Relaxed structures from a DFT study of the reaction P=O + H2O → P(OH)-OH of one molecule with one P=O bond in phosphosilicate glass with one P to eight Si (modelled as Si32P4O74)

They can include metastable forms, forms that only their symmetry keeps from distorting, and reference structures, such as a clean host or a free molecule. Many lattices were held, and may come from another functional. Learned potentials proposed many of the starting structures, and made any amorphous part.

A cell of the film with the gas or its products, at a minimum along the reaction's path (2 H, 75 O, 4 P and 32 Si atoms), relaxed in r2SCAN+rVV10:
113
Lattice="11.4814 -0.0971 -0.2241 -0.0976 11.6864 0.1578 -0.2229 0.1594 11.5289" pbc="T T T"
Si 5.196 1.015 -0.063
O 10.297 3.377 -0.057
Si 3.551 8.186 0.131
O 7.693 3.637 0.247
Si 11.228 2.191 0.462
Si 9.128 4.367 0.47
O 10.298 0.857 0.646
O 8.424 10.75 0.896
O 3.076 9.458 0.969
O 2.155 0.156 1.105
P 5.905 7.059 1.071
O 6.583 8.35 1.114
O 1.429 4.918 1.185
O 4.337 7.163 1.152
O 0.474 8.108 1.304
O 10.757 10.272 1.429
O 5.509 1.059 1.536
P 9.661 11.344 1.661
O 9.405 4.921 1.947
H 7.549 2.198 2.101
O 0.415 2.744 2.115
Si 2.624 10.549 2.054
O 6.333 6.143 2.238
P 1.436 3.948 2.265
Si 0.117 9.202 2.419
O 8.388 2.4 2.537
O 2.798 3.191 2.465
O 9.475 -0.016 2.899
H 8.718 1.559 2.917
O 5.319 3.885 2.924
Si 5.061 0.434 2.973
O 1.461 9.913 2.973
O 3.864 10.958 2.975
O 10.741 8.474 3.362
Si 9.211 4.82 3.547
Si 6.204 5.113 3.498
Si 4.016 3.159 3.552
O 1.069 4.531 3.673
O 4.405 1.629 3.86
O 6.216 11.448 3.869
O 7.662 4.671 3.951
O 10.159 3.688 4.209
O 9.673 6.239 4.174
Si 10.61 7.458 4.604
O 5.464 5.737 4.797
Si 0.231 3.758 4.855
O 3.548 3.991 4.851
O 0.823 2.252 4.967
O 3.071 6.681 5.129
O 7.941 9.851 5.138
Si 7.012 11.164 5.227
O 0.55 7.007 5.318
O 7.851 0.841 5.477
Si 4.025 5.425 5.481
O 9.992 8.306 5.818
O 10.38 0.932 5.946
O 1.964 9.062 5.889
Si 1.938 7.447 6.003
Si 0.479 1.316 6.257
O 0.429 4.46 6.3
Si 8.611 8.95 6.309
O 1.189 11.624 6.291
Si 8.943 1.372 6.521
O 6.02 10.884 6.499
O 8.77 2.955 6.736
O 7.62 7.739 6.73
O 3.625 10.958 6.683
Si 2.094 10.39 6.778
O 3.968 5.183 7.08
O 4.757 8.71 7.067
P 4.864 10.157 7.216
O 0.8 2.224 7.59
O 2.085 6.949 7.553
O 8.957 9.883 7.57
O 8.356 5.33 7.656
Si 0.521 3.827 7.81
O 8.813 0.692 7.995
Si 8.964 3.889 8.046
Si 7.71 6.768 8.013
Si 2.888 5.687 8.205
O 10.574 3.961 8.348
O 1.784 9.998 8.314
O 11.077 11.223 8.514
O 1.771 4.545 8.556
Si 9.471 11.015 8.582
O 6.259 6.603 8.691
O 5.011 10.662 8.688
O 8.704 7.506 9.05
O 8.115 3.251 9.283
O 3.803 6.021 9.511
Si 0.899 10.7 9.466
O 5.736 4.277 9.804
Si 5.386 5.847 9.804
O 1.906 0.167 9.968
O 9.187 10.654 10.106
Si 5.251 10.127 10.207
Si 6.89 3.29 10.347
O 10.947 7.128 10.335
O 6.809 9.799 10.351
Si 9.342 7.218 10.492
O 4.328 8.83 10.483
O 6.161 1.871 10.625
O 0.469 9.645 10.596
O 8.82 5.801 11.012
O 2.053 7.602 11.032
Si 8.209 9.881 11.127
Si 2.037 1.144 11.239
O 3.508 1.841 11.181
O 0.763 2.153 11.214
O 4.806 11.309 11.198
O 5.867 6.392 11.284
Si 0.559 8.165 11.251
O 8.895 8.45 11.458

A cell of the film after the reaction (2 H, 75 O, 4 P and 32 Si atoms), relaxed in r2SCAN+rVV10:
113
Lattice="11.4814 -0.0971 -0.2241 -0.0976 11.6864 0.1578 -0.2229 0.1594 11.5289" pbc="T T T"
O 10.351 3.396 -0.133
Si 5.209 1.025 -0.015
O 9.007 8.317 -0.013
Si 3.492 8.186 0.199
O 7.771 3.625 0.293
Si 11.324 2.233 0.38
Si 9.203 4.377 0.445
O 10.563 0.814 0.54
O 8.281 10.886 0.898
O 2.21 0.199 0.984
P 5.865 7.084 1.081
O 3.05 9.421 1.106
O 1.442 5.002 1.209
O 4.294 7.102 1.151
O 6.469 8.408 1.186
H 7.866 1.336 1.32
O 0.364 8.228 1.308
O 10.444 10.288 1.356
O 5.459 1.052 1.592
P 9.514 11.626 1.65
O 8.635 1.223 1.894
O 9.493 4.805 1.958
Si 2.531 10.613 2.048
O 0.428 2.799 2.068
O 6.347 6.141 2.213
P 1.435 4.001 2.26
Si -0.078 9.366 2.368
O 2.789 3.233 2.466
O 5.3 3.896 2.904
O 1.261 10.121 2.901
Si 4.983 0.442 3.026
O 3.726 11.028 3.036
O 9.948 11.528 3.19
O 10.682 8.536 3.36
Si 9.241 4.839 3.547
Si 6.213 5.102 3.464
H 9.627 0.535 3.57
Si 4 3.189 3.556
O 1.041 4.553 3.677
O 7.679 4.59 3.85
O 4.379 1.669 3.907
O 6.103 11.414 3.953
O 10.135 3.671 4.226
O 9.672 6.261 4.152
Si 10.602 7.505 4.577
O 3.539 4.036 4.846
O 5.504 5.727 4.786
Si 0.221 3.764 4.853
O 0.811 2.259 4.953
O 3.098 6.716 5.117
O 7.887 9.868 5.184
O 0.548 7.049 5.285
Si 6.944 11.173 5.29
O 7.861 0.842 5.437
Si 4.049 5.457 5.473
O 9.959 8.303 5.813
O 10.36 0.959 5.923
O 1.984 9.083 5.872
Si 1.942 7.468 5.978
Si 0.47 1.326 6.246
O 0.409 4.472 6.295
Si 8.588 8.948 6.329
O 1.172 11.633 6.276
Si 8.921 1.374 6.528
O 6.021 10.963 6.619
O 7.595 7.737 6.743
O 3.615 10.984 6.713
O 8.734 2.953 6.756
Si 2.083 10.405 6.771
O 3.983 5.214 7.073
O 4.783 8.753 7.105
P 4.846 10.199 7.286
O 2.083 6.958 7.527
O 0.791 2.233 7.575
O 8.967 9.868 7.59
O 8.39 5.352 7.657
Si 0.515 3.835 7.803
O 8.779 0.676 7.986
Si 7.678 6.761 8.022
Si 8.956 3.898 8.057
Si 2.887 5.703 8.192
O 10.569 3.949 8.346
O 1.738 10.013 8.298
O 1.771 4.555 8.532
O 11.048 11.264 8.533
Si 9.448 11.01 8.609
O 6.221 6.509 8.653
O 4.936 10.685 8.763
O 8.594 7.529 9.099
O 8.09 3.288 9.298
O 3.784 6.016 9.519
Si 0.905 10.777 9.453
Si 5.365 5.838 9.831
O 1.939 0.279 9.856
O 5.711 4.265 9.935
O 9.147 10.654 10.128
O 10.883 7.308 10.294
Si 5.207 10.135 10.277
Si 6.907 3.294 10.411
O 6.766 9.824 10.398
Si 9.286 7.297 10.524
O 4.261 8.854 10.55
O 0.535 9.777 10.646
O 6.238 1.849 10.727
O 3.579 1.911 11.129
O 0.886 2.298 11.145
O 8.868 5.846 11.057
O 1.979 7.641 11.087
Si 2.103 1.224 11.151
Si 8.165 9.944 11.198
O 5.884 6.479 11.261
Si 0.509 8.282 11.276
O 4.766 11.322 11.262

A cell of the film with the gas or its products, at a minimum along the reaction's path (2 H, 75 O, 4 P and 32 Si atoms), relaxed in r2SCAN+rVV10:
113
Lattice="12.1253 0.0608 -0.2685 0.059 11.2453 0.1404 -0.2671 0.1407 11.6367" pbc="T T T"
O 2.402 4.013 0.071
Si 10.984 7.222 0.07
O 3.06 10.431 0.201
Si 6.504 8.055 0.339
O 5.081 8.82 0.299
Si 9.138 9.678 0.259
O 7.13 2.089 0.521
O 5.403 0.135 0.684
O 7.668 9.128 0.657
Si 3.517 3.1 0.807
Si 4.441 10.14 0.964
H 11.701 3.923 1.054
O 0.906 0.169 1.325
O 6.384 6.879 1.425
O 12.061 4.656 1.608
H 0.837 4.775 1.564
O 9.779 10.253 1.613
O 2.777 1.955 1.661
O 11.019 7.202 1.685
O 4.348 4.027 1.829
Si 7.655 2.301 2.053
O 8.606 3.611 2.25
Si 1.591 1.158 2.413
O 4.211 9.892 2.53
O 8.545 1.076 2.581
O 1.812 6.409 2.647
O 6.308 2.583 2.946
O 0.465 2.138 3.004
Si 6.03 6.759 2.997
Si 9.244 10.856 3.018
Si 5.275 3.821 3.129
O 9.578 5.82 3.143
P 10.573 7.004 3.15
O 6.071 5.202 3.373
O 4.616 7.456 3.429
O 2.274 0.36 3.616
Si 9.307 4.261 3.55
O 8.002 10.062 3.651
O 7.203 7.511 3.802
O 10.064 8.198 3.794
O 10.729 3.617 3.934
P 1.223 5.946 3.887
O 11.858 6.461 3.911
Si 4.375 9.013 3.871
O 10.506 10.916 4.014
Si 0.158 3.163 4.199
O 1.22 4.422 4.181
O 4.333 3.578 4.422
Si 7.249 8.963 4.52
O 5.704 9.462 4.691
O 8.337 4.134 4.835
O 3.075 9.312 4.789
Si 2.273 10.7 5.08
O 1.973 6.529 5.155
O 0.737 10.396 5.449
Si 11.269 10.646 5.405
O 0.504 2.444 5.609
Si 4.531 3.922 5.988
O 7.931 8.749 5.953
O 2.956 0.276 6.114
O 10.886 0.731 6.132
O 6.057 4.377 6.247
Si 7.667 4.568 6.244
O 10.796 9.392 6.309
O 3.607 5.201 6.443
O 8.118 6.094 6.52
Si 11.759 1.995 6.601
P 2.188 5.849 6.579
O 4.046 2.641 6.811
O 1.105 4.986 7.021
O 10.752 3.132 7.142
Si 8.023 7.606 7.081
Si 3.818 1.087 7.193
O 5.256 0.405 7.411
O 8.186 3.585 7.427
O 2.425 7.12 7.448
O 6.661 7.678 7.926
Si 10.48 9.111 7.864
O 9.303 8.003 7.985
O 0.574 1.43 8.07
Si 9.537 3.176 8.195
O 7.701 11.267 8.419
O 3.071 1.037 8.632
O 11.754 8.502 8.645
O 10.159 10.503 8.616
Si 6.157 11.258 8.865
O 9.419 1.79 9.015
Si 2.825 7.23 9.042
Si 9.002 0.227 9.123
Si 1.725 1.764 9.135
O 4.376 7.518 9.075
O 1.944 3.354 9.219
O 9.853 4.431 9.211
Si 5.832 8.159 9.195
O 5.738 9.769 9.33
O 2.466 5.841 9.75
O 2.038 8.416 9.776
O 5.901 1.086 9.928
Si 1.64 4.559 10.222
O 0.041 4.921 10.239
Si 0.512 8.648 10.24
P 10.73 4.613 10.478
O 6.53 7.556 10.525
O 1.329 1.26 10.607
O 8.803 11.004 10.796
O 0.37 10.113 10.893
O 10.174 5.95 11.082
O 9.727 8.569 11.287
Si 5.564 1.554 11.436
O 4.298 2.584 11.389
O 10.695 3.437 11.354
O 0.061 7.575 11.377
Si 1.311 11.175 11.657

A cell of the film with the gas or its products, at a minimum along the reaction's path (2 H, 75 O, 4 P and 32 Si atoms), relaxed in r2SCAN+rVV10:
113
Lattice="12.1253 0.0608 -0.2685 0.059 11.2453 0.1404 -0.2671 0.1407 11.6367" pbc="T T T"
O 11.47 3.499 -0.028
Si 10.97 7.282 0.118
Si 9.069 9.625 0.216
O 3.093 10.468 0.209
Si 6.398 7.948 0.295
O 5.013 8.772 0.356
O 7.148 2.083 0.516
O 7.628 8.967 0.533
O 5.471 0.085 0.681
Si 3.497 3.107 0.796
Si 4.456 10.139 0.99
O 0.889 0.1 1.308
O 6.328 6.793 1.411
O 2.632 2.024 1.616
O 9.663 10.183 1.601
H 1.9 6.358 1.718
O 10.755 7.352 1.718
H 0.265 4.34 1.781
O 4.303 4 1.871
Si 7.649 2.288 2.059
O 0.196 5.234 2.17
O 8.587 3.599 2.299
Si 1.513 1.145 2.379
O 8.542 1.061 2.58
O 4.213 9.936 2.559
O 2.12 6.469 2.659
O 6.29 2.559 2.929
O 0.319 2.055 2.971
Si 5.991 6.734 2.993
Si 9.182 10.817 3.013
Si 5.256 3.788 3.155
O 9.578 5.778 3.219
P 10.494 7.024 3.209
O 6.026 5.185 3.413
O 4.593 7.472 3.397
P 1.049 5.71 3.537
O 2.233 0.401 3.6
Si 9.283 4.222 3.615
O 7.912 10.058 3.631
O 11.905 6.594 3.807
O 7.168 7.504 3.777
Si 4.341 9.014 3.88
O 10.712 3.578 3.976
O 9.97 8.146 3.962
O 10.44 10.838 4.019
O 1.2 4.238 4.069
Si 0.108 3.02 4.24
O 4.359 3.493 4.461
Si 7.203 8.944 4.521
O 5.657 9.425 4.737
O 3.016 9.321 4.757
O 8.33 4.061 4.911
O 1.934 6.3 4.893
Si 2.229 10.717 5.056
O 0.69 10.427 5.423
Si 11.22 10.609 5.413
O 0.474 2.315 5.634
O 7.911 8.751 5.943
Si 4.522 3.891 6.02
O 2.926 0.271 6.097
O 10.793 0.697 6.131
O 6.06 4.309 6.326
Si 7.666 4.545 6.315
P 2.099 5.758 6.343
O 3.577 5.175 6.385
O 10.831 9.361 6.363
O 8.082 6.095 6.48
Si 11.709 1.916 6.639
O 1.061 4.86 6.84
O 4.029 2.615 6.857
Si 8.002 7.598 7.061
Si 3.785 1.057 7.2
O 10.762 3.093 7.204
O 2.246 7.062 7.23
O 5.209 0.344 7.425
O 8.252 3.685 7.57
O 6.662 7.667 7.926
Si 10.455 9.071 7.903
O 9.274 7.971 7.975
O 0.518 1.31 8.096
Si 9.591 3.173 8.308
O 7.68 11.299 8.389
O 3.026 0.991 8.633
O 10.123 10.469 8.642
O 4.262 7.697 8.72
O 11.661 8.412 8.744
Si 2.764 7.189 8.786
Si 6.144 11.247 8.869
Si 8.966 0.206 9.127
Si 1.678 1.717 9.129
O 9.423 1.758 9.071
Si 5.736 8.155 9.118
O 1.86 3.309 9.161
O 10.012 4.291 9.432
O 5.79 9.754 9.38
O 2.642 5.756 9.508
O 1.973 8.253 9.7
O 5.886 1.089 9.921
Si 1.734 4.584 10.111
O 0.171 5.105 10.18
Si 0.509 8.595 10.26
O 6.231 7.414 10.472
O 1.319 1.27 10.628
P 10.968 4.67 10.598
O 0.45 10.103 10.815
O 8.709 10.984 10.791
O 10.28 5.977 11.133
O 9.743 8.599 11.202
Si 5.582 1.53 11.444
O 4.297 2.531 11.441
O 0.098 7.655 11.543
O 2.256 4.239 11.605
Si 1.331 11.164 11.641

A cell of the film after the reaction (2 H, 75 O, 4 P and 32 Si atoms), relaxed in r2SCAN+rVV10:
113
Lattice="12.1253 0.0608 -0.2685 0.059 11.2453 0.1404 -0.2671 0.1407 11.6367" pbc="T T T"
O 11.489 3.502 -0.061
Si 10.962 7.291 0.106
Si 9.05 9.626 0.215
O 3.089 10.498 0.215
Si 6.38 7.959 0.292
O 5 8.791 0.338
O 7.144 2.106 0.519
O 7.613 8.966 0.554
O 5.478 0.099 0.681
Si 3.487 3.113 0.793
Si 4.455 10.159 0.979
O 0.879 0.113 1.308
O 6.27 6.803 1.408
O 2.633 2.029 1.623
O 9.65 10.19 1.596
H 0.435 4.442 1.692
O 10.746 7.35 1.706
O 4.303 3.998 1.869
Si 7.651 2.306 2.061
O 0.149 5.195 2.24
O 8.593 3.613 2.303
Si 1.507 1.155 2.38
O 8.532 1.069 2.578
O 2.168 6.287 2.595
O 4.229 9.939 2.552
O 6.295 2.573 2.939
O 0.319 2.062 2.98
Si 5.957 6.736 2.988
Si 9.173 10.826 3.007
H 2.944 6.672 3.058
Si 5.242 3.783 3.16
O 9.61 5.782 3.245
P 10.519 7.033 3.203
O 5.985 5.198 3.425
O 4.523 7.466 3.402
P 1.059 5.685 3.521
O 2.232 0.403 3.597
Si 9.295 4.227 3.624
O 7.902 10.065 3.63
O 11.95 6.637 3.781
O 7.123 7.518 3.763
Si 4.332 9.045 3.885
O 10.705 3.559 4.005
O 9.983 8.153 3.952
O 10.427 10.85 4.016
O 1.205 4.239 4.123
Si 0.108 3.023 4.25
O 4.345 3.493 4.466
Si 7.199 8.949 4.519
O 3 9.331 4.749
O 5.648 9.42 4.743
O 8.32 4.072 4.906
O 1.959 6.32 4.91
Si 2.212 10.73 5.058
O 0.676 10.435 5.419
Si 11.205 10.619 5.41
O 0.476 2.306 5.642
O 7.909 8.741 5.934
Si 4.515 3.89 6.028
O 2.918 0.268 6.102
O 10.783 0.702 6.135
O 6.056 4.305 6.323
Si 7.661 4.542 6.316
O 3.58 5.175 6.405
P 2.104 5.775 6.36
O 10.812 9.37 6.355
O 8.074 6.094 6.486
Si 11.703 1.919 6.643
O 4.028 2.61 6.86
O 1.059 4.885 6.856
Si 8.003 7.597 7.063
Si 3.774 1.056 7.208
O 10.755 3.097 7.201
O 2.26 7.077 7.247
O 5.194 0.335 7.433
O 8.245 3.679 7.567
O 6.664 7.68 7.927
Si 10.452 9.082 7.898
O 9.277 7.973 7.972
O 0.506 1.318 8.107
Si 9.588 3.178 8.308
O 7.675 11.325 8.38
O 3.013 0.997 8.638
O 10.11 10.474 8.643
O 4.266 7.722 8.729
O 11.673 8.438 8.724
Si 2.77 7.204 8.804
Si 6.144 11.26 8.873
Si 8.958 0.216 9.127
Si 1.67 1.736 9.133
O 9.423 1.767 9.08
Si 5.742 8.168 9.123
O 1.858 3.327 9.151
O 10.007 4.309 9.417
O 5.811 9.765 9.394
O 2.656 5.769 9.522
O 1.976 8.272 9.707
O 5.884 1.106 9.921
Si 1.732 4.6 10.11
O 0.17 5.128 10.158
Si 0.507 8.614 10.255
O 6.234 7.42 10.475
O 1.316 1.297 10.635
P 10.973 4.682 10.579
O 0.452 10.127 10.803
O 8.683 10.983 10.787
O 10.28 5.98 11.129
O 9.715 8.598 11.198
Si 5.582 1.547 11.444
O 4.292 2.54 11.441
O 0.074 7.681 11.522
O 2.237 4.225 11.6
Si 1.323 11.185 11.639

A cell of the film with the gas or its products, at a minimum along the reaction's path (2 H, 75 O, 4 P and 32 Si atoms), relaxed in r2SCAN+rVV10:
113
Lattice="11.5615 0.1275 0.0346 0.1273 11.7925 -0.2104 0.0342 -0.2102 11.7808" pbc="T T T"
H 8.58 0.799 0.117
O 10.016 3.481 0.438
O 9.396 8.402 0.418
O 5.113 10.631 0.409
O 7.821 0.966 0.703
O 1.451 10.779 0.895
H 7.762 0.185 1.281
O 3.575 3.747 1.287
O 10.945 6.631 1.46
O 1.442 5.255 1.61
O 5.615 8.224 1.628
Si 4.861 9.668 1.668
Si 9.682 7.638 1.801
O 3.313 9.338 1.949
Si 9.772 3.419 2.034
O 3.828 6.338 2.092
Si 2.968 4.972 2.163
O 8.311 4.035 2.312
O 8.493 6.688 2.289
Si 2 10.207 2.288
P 0.174 5.627 2.462
O 10.939 4.402 2.626
O 6.23 5.681 2.633
Si 5.232 6.956 2.598
O 7.791 10.555 2.576
O 9.946 1.964 2.672
Si 7.787 5.415 2.976
O 9.988 8.605 3.034
O 0.913 9.252 2.985
O 5.292 10.606 2.954
O 10.559 11.156 2.98
O 2.397 11.432 3.264
P 6.719 10.783 3.543
Si 10.995 9.713 3.588
O 2.829 4.581 3.699
Si 10.313 0.852 3.787
O 0.407 6.258 3.752
O 5.24 7.61 4.086
O 0.22 1.088 4.315
O 2.684 2.104 4.298
O 6.59 0.425 4.377
Si 1.804 0.769 4.514
O 8.093 5.273 4.561
O 6.685 9.811 4.773
O 9.166 0.832 4.948
Si 2.389 3.59 4.872
O 7.437 2.811 5.214
O 11.007 9.775 5.21
Si 7.651 1.224 5.338
O 0.847 3.646 5.328
Si 5.792 8.525 5.289
Si 8.321 4.109 5.677
O 9.869 3.652 5.758
O 1.901 9.103 5.868
O 2.036 0.333 6.055
O 3.292 4.02 6.136
O 3.157 6.742 6.222
O 6.845 7.725 6.196
O 4.518 9.005 6.158
Si 11.299 3.354 6.463
Si 0.438 9.502 6.451
Si 3.107 8.322 6.599
O 7.186 0.709 6.835
Si 3.638 5.368 6.943
O 11.555 1.845 7.009
O 7.771 4.673 7.081
O 5.238 5.396 7.095
Si 1.049 0.547 7.332
O 0.447 10.893 7.305
O 9.165 7.587 7.391
O 11.582 8.44 7.498
Si 7.593 7.829 7.618
O 11.499 4.309 7.736
O 8.87 2.146 7.979
Si 6.561 5.229 7.99
P 7.812 1.17 8.207
O 2.866 8.512 8.181
O 7.352 9.251 8.304
O 2.909 5.298 8.367
Si 10.421 7.776 8.386
O 1.958 0.966 8.614
O 6.994 6.673 8.58
O 8.281 11.62 8.692
O 6.621 1.713 9.085
O 10.819 6.385 9.064
O 6.236 4.286 9.243
Si 11.24 4.85 9.209
Si 7.44 10.41 9.407
O 10.051 8.721 9.624
O 5.935 10.84 9.728
Si 2.634 8.498 9.772
O 10.054 4.005 9.928
Si 2.44 5.441 9.89
Si 6.533 2.985 10.126
O 1.019 4.679 10.072
Si 2.25 0.844 10.204
O 1.421 9.458 10.248
O 2.313 7.002 10.282
O 3.575 11.602 10.314
O 4.036 9.016 10.394
O 9.777 1.484 10.494
Si 4.671 10.484 10.646
P 9.481 2.869 10.827
O 3.545 4.743 10.823
O 8.189 10 10.772
O 0.894 0.263 10.864
O 2.709 2.247 10.866
O 7.948 3.216 10.9
O 5.303 2.772 11.14
Si 9.626 9.312 11.054
Si 0.762 10.574 11.241
Si 3.795 3.284 11.474
O 10.755 10.381 11.486

A cell of the film with the gas or its products, at a minimum along the reaction's path (2 H, 75 O, 4 P and 32 Si atoms), relaxed in r2SCAN+rVV10:
113
Lattice="11.5615 0.1275 0.0346 0.1273 11.7925 -0.2104 0.0342 -0.2102 11.7808" pbc="T T T"
O 5.19 10.581 0.184
O 9.37 8.384 0.258
O 9.997 3.564 0.406
O 1.426 10.926 0.87
O 3.617 3.734 1.278
O 11.013 6.637 1.303
O 5.651 8.222 1.536
Si 4.936 9.684 1.496
O 1.506 5.265 1.562
Si 9.754 7.643 1.629
O 3.362 9.421 1.737
H 7.048 0.099 1.809
Si 9.792 3.507 2.001
O 3.888 6.338 2.079
Si 3.023 4.979 2.151
O 8.588 6.737 2.236
Si 2.089 10.294 2.185
O 7.633 11.25 2.159
O 8.333 4.119 2.323
P 0.226 5.68 2.365
O 9.934 2.02 2.582
O 10.98 4.465 2.583
Si 5.239 7.053 2.616
O 6.291 5.826 2.745
O 5.417 10.633 2.714
O 10.091 8.709 2.78
O 1.015 9.336 2.902
O 10.548 11.205 2.888
Si 7.852 5.522 2.997
H 8.521 9.667 3.1
O 2.528 11.479 3.187
Si 11.086 9.779 3.454
P 6.749 10.838 3.537
O 0.421 6.384 3.623
Si 10.349 0.91 3.692
O 2.837 4.622 3.694
O 7.849 9.716 3.802
O 5.117 7.826 4.037
O 0.286 1.114 4.152
O 2.713 2.149 4.236
O 6.686 0.53 4.319
Si 1.861 0.798 4.423
O 8.201 5.385 4.567
O 9.251 0.94 4.893
Si 2.401 3.609 4.856
O 5.983 10.277 4.91
O 11.037 9.817 5.069
O 7.505 2.913 5.186
Si 7.725 1.319 5.275
O 0.859 3.681 5.325
Si 5.632 8.745 5.286
Si 8.354 4.218 5.692
O 9.899 3.773 5.811
O 1.893 9.054 5.787
O 2.045 0.349 5.963
O 6.884 7.981 5.983
O 3.3 3.96 6.146
O 3.031 6.63 6.204
Si 0.437 9.52 6.332
O 4.449 8.831 6.383
Si 11.319 3.373 6.471
Si 2.99 8.202 6.613
O 7.294 0.799 6.779
O 11.534 1.822 6.896
Si 3.567 5.311 6.979
O 7.723 4.797 7.056
Si 1.059 0.559 7.241
O 5.158 5.374 7.192
O 0.473 10.898 7.207
O 9.131 7.529 7.288
O 11.497 8.479 7.343
Si 7.59 7.975 7.425
O 11.562 4.208 7.818
O 8.857 2.34 7.986
Si 6.545 5.373 7.995
O 7.547 9.431 8.099
P 7.814 1.334 8.151
O 2.582 8.354 8.162
Si 10.389 7.793 8.261
O 2.797 5.247 8.385
O 6.873 6.901 8.412
O 1.963 1.011 8.518
O 8.159 0.047 8.941
O 6.552 1.899 8.922
O 10.892 6.431 8.926
Si 11.221 4.895 9.21
Si 7.497 10.513 9.271
O 6.409 4.507 9.351
O 10.038 8.749 9.502
O 5.955 10.853 9.53
Si 2.599 8.44 9.758
O 9.927 4.214 9.94
Si 2.393 5.421 9.927
Si 2.268 0.834 10.102
Si 6.56 3.084 10.069
O 0.948 4.715 10.153
O 4.07 8.989 10.156
O 3.589 11.572 10.161
O 1.445 9.412 10.323
O 10.064 1.653 10.352
O 2.35 6.97 10.367
Si 4.696 10.451 10.438
O 0.913 0.233 10.734
O 8.202 10.078 10.658
O 2.752 2.198 10.842
P 9.542 2.939 10.766
O 3.527 4.707 10.809
O 7.967 3.034 10.894
Si 9.621 9.343 10.933
O 5.337 2.816 11.086
Si 0.764 10.594 11.206
O 10.761 10.371 11.427
Si 3.81 3.262 11.456

A cell of the film after the reaction (2 H, 75 O, 4 P and 32 Si atoms), relaxed in r2SCAN+rVV10:
113
Lattice="11.5615 0.1275 0.0346 0.1273 11.7925 -0.2104 0.0342 -0.2102 11.7808" pbc="T T T"
O 5.137 10.575 0.193
O 9.961 3.662 0.288
O 9.36 8.438 0.289
O 1.511 10.93 0.853
O 3.627 3.705 1.276
O 11.062 6.746 1.307
O 1.514 5.278 1.521
O 5.665 8.296 1.646
Si 4.989 9.79 1.594
Si 9.759 7.69 1.654
Si 9.812 3.536 1.886
O 3.422 9.454 1.878
O 3.893 6.336 1.967
Si 3.032 4.98 2.102
O 8.63 6.714 2.216
Si 2.107 10.307 2.209
O 8.346 4.087 2.274
P 0.246 5.716 2.331
O 10.032 2.038 2.412
O 10.966 4.518 2.488
O 7.671 10.201 2.469
O 6.306 5.79 2.569
Si 5.24 7.012 2.554
H 8.55 9.888 2.748
O 5.524 10.844 2.693
O 10.028 8.752 2.841
O 10.506 11.258 2.84
Si 7.848 5.494 2.918
O 0.964 9.376 2.862
O 2.52 11.488 3.221
Si 11.048 9.846 3.446
Si 10.379 0.986 3.6
O 0.453 6.367 3.615
O 2.867 4.672 3.662
P 6.817 10.765 3.693
O 6.715 0.552 4.134
O 0.301 1.148 4.105
O 5.102 7.549 4.086
O 2.715 2.192 4.17
Si 1.869 0.847 4.406
O 8.126 5.384 4.504
O 8.188 10.508 4.67
O 9.288 1.149 4.781
Si 2.384 3.644 4.795
O 5.919 9.998 4.778
O 7.441 2.922 5.144
O 11.068 9.93 5.056
Si 7.73 1.332 5.16
O 0.825 3.707 5.216
Si 5.592 8.5 5.292
Si 8.302 4.223 5.634
H 7.961 10.289 5.583
O 9.861 3.825 5.763
O 1.9 9.108 5.808
O 2.051 0.449 5.961
O 6.932 7.915 5.991
O 3.241 3.954 6.125
O 2.879 6.603 6.197
Si 0.441 9.606 6.328
Si 11.299 3.436 6.39
O 4.442 8.677 6.398
Si 2.926 8.167 6.625
O 7.276 0.781 6.664
O 11.524 1.899 6.869
Si 3.519 5.31 6.941
O 7.673 4.808 7.001
O 5.12 5.455 7.055
Si 1.055 0.646 7.231
O 0.485 10.978 7.204
O 11.448 8.571 7.316
O 9.14 7.476 7.359
Si 7.599 7.918 7.463
O 11.582 4.317 7.703
O 8.814 2.325 7.898
Si 6.472 5.361 7.919
P 7.776 1.313 8.053
O 7.549 9.4 8.084
O 2.536 8.325 8.174
Si 10.422 7.825 8.278
O 2.862 5.224 8.396
O 6.831 6.862 8.421
O 1.949 1.084 8.518
O 8.127 0.02 8.835
O 6.514 1.859 8.839
O 11.018 6.495 8.93
Si 11.26 4.928 9.136
O 6.26 4.45 9.23
Si 7.494 10.505 9.252
O 10.058 8.762 9.527
O 5.952 10.809 9.533
O 9.93 4.247 9.8
Si 2.592 8.407 9.771
Si 2.412 5.386 9.925
Si 6.515 3.057 9.978
Si 2.268 0.824 10.089
O 0.967 4.66 10.097
O 4.066 8.962 10.139
O 3.583 11.542 10.096
O 10.054 1.696 10.277
O 1.439 9.374 10.345
O 2.354 6.932 10.374
Si 4.683 10.426 10.444
O 8.234 10.121 10.632
O 0.914 0.207 10.709
P 9.527 2.992 10.651
O 7.952 3.094 10.749
O 3.528 4.672 10.824
O 2.755 2.161 10.868
Si 9.638 9.375 10.949
O 5.338 2.776 11.045
Si 0.794 10.583 11.216
Si 3.822 3.223 11.458
O 10.787 10.384 11.463
